Relaxed surfaces of LiTiTa2N4 (P-3m1)

Miller indices refer to the conventional cell with roughly a = 3.0 Å, c = 10.2 Å. A slab's termination, or an adsorbate's site, needn't be the most stable one. Unless it was free, the lattice is the bulk crystal's, which may come from another functional.

A (0001) slab (2 Li, 8 N, 4 Ta and 2 Ti atoms), relaxed in RPBE:
16
Lattice="3.0395 0 0 0 5.2645 0 0 0 25.3917" pbc="T T F"
Li 0 0.026 7.877
N 0 1.717 8.944
N 1.52 4.433 8.863
Ta 0 3.494 10.041
Ta 1.52 0.903 10.096
N 0 1.792 11.525
N 1.52 4.355 11.467
Ti 0 5.257 12.597
Ti 1.52 2.64 12.794
N 1.52 0.84 13.867
N 0 3.542 13.924
Ta 0 1.729 15.296
Ta 1.52 4.403 15.35
N 1.52 0.915 16.448
N 0 3.463 16.529
Li 1.52 2.606 17.514

A (0001) slab with Cl added as an adsorbate (1 Cl, 4 Li, 16 N, 8 Ta and 4 Ti atoms), relaxed in RPBE with the first 18 atoms held:
33
Lattice="3.0395 5.2645 0 -3.0395 5.2645 0 0 0 25.3917" pbc="T T F"
Li 0 0.026 6.627
Li 0 5.29 6.627
N -1.52 4.433 7.613
N 1.52 4.433 7.613
N 0 1.717 7.694
N 0 6.982 7.694
Ta 0 3.494 8.791
Ta -1.52 6.167 8.846
Ta 1.52 6.167 8.846
Ta 0 8.758 8.791
N -1.52 4.355 10.217
N 1.52 4.355 10.217
N 0 1.792 10.275
N 0 7.057 10.275
Ti 0 5.257 11.347
Ti 0 10.521 11.347
Ti -1.52 2.64 11.544
Ti 1.52 2.64 11.544
N -1.52 6.106 12.621
N 1.52 6.106 12.621
N 0 3.543 12.672
N 0 8.812 12.662
Ta 0 1.738 14.109
Ta -1.517 4.386 14.139
Ta 1.517 4.386 14.139
Ta 0 6.999 14.071
N -1.519 6.16 15.187
N 1.519 6.16 15.187
N 0 8.723 15.218
N 0 3.452 15.256
Li -1.398 7.791 16.726
Li 1.396 7.789 16.727
Cl -0.001 7.614 18.425

A (0001) slab with Cl added as an adsorbate (1 Cl, 4 Li, 16 N, 8 Ta and 4 Ti atoms), relaxed in RPBE with the first 18 atoms held:
33
Lattice="3.0395 5.2645 0 -3.0395 5.2645 0 0 0 25.3917" pbc="T T F"
Li 0 0.026 6.627
Li 0 5.29 6.627
N -1.52 4.433 7.613
N 1.52 4.433 7.613
N 0 1.717 7.694
N 0 6.982 7.694
Ta 0 3.494 8.791
Ta -1.52 6.167 8.846
Ta 1.52 6.167 8.846
Ta 0 8.758 8.791
N -1.52 4.355 10.217
N 1.52 4.355 10.217
N 0 1.792 10.275
N 0 7.057 10.275
Ti 0 5.257 11.347
Ti 0 10.521 11.347
Ti -1.52 2.64 11.544
Ti 1.52 2.64 11.544
N -1.52 6.111 12.618
N 1.52 6.117 12.647
N -0.006 3.547 12.655
N 0.006 8.811 12.655
Ta -0.006 1.746 14.086
Ta 1.52 4.393 14.114
Ta 0.006 7.011 14.086
Ta -1.52 4.376 14.176
N 0.025 3.479 15.218
N 1.52 6.145 15.232
N -1.52 6.161 15.169
N -0.025 8.743 15.218
Li -1.52 7.883 16.55
Li 1.52 6.486 17.274
Cl -1.52 6.736 18.398

A (0001) slab (4 Li, 16 N, 8 Ta and 4 Ti atoms), relaxed in RPBE with the first 18 atoms held:
32
Lattice="3.0395 5.2645 0 -3.0395 5.2645 0 0 0 25.3917" pbc="T T F"
Li 0 0.026 6.627
Li 0 5.29 6.627
N -1.52 4.433 7.613
N 1.52 4.433 7.613
N 0 1.717 7.694
N 0 6.982 7.694
Ta 0 3.494 8.791
Ta -1.52 6.167 8.846
Ta 1.52 6.167 8.846
Ta 0 8.758 8.791
N -1.52 4.355 10.217
N 1.52 4.355 10.217
N 0 1.792 10.275
N 0 7.057 10.275
Ti 0 5.257 11.347
Ti 0 10.521 11.347
Ti -1.52 2.64 11.544
Ti 1.52 2.64 11.544
N -1.52 6.104 12.617
N 1.52 6.104 12.617
N 0 3.543 12.675
N 0 8.808 12.675
Ta 0 1.728 14.048
Ta 0 6.992 14.047
Ta -1.52 4.402 14.1
Ta 1.52 4.402 14.1
N -1.521 6.181 15.198
N 1.52 6.181 15.198
N 0 3.464 15.279
N 0 8.729 15.28
Li -1.52 7.875 16.263
Li 1.521 7.875 16.263
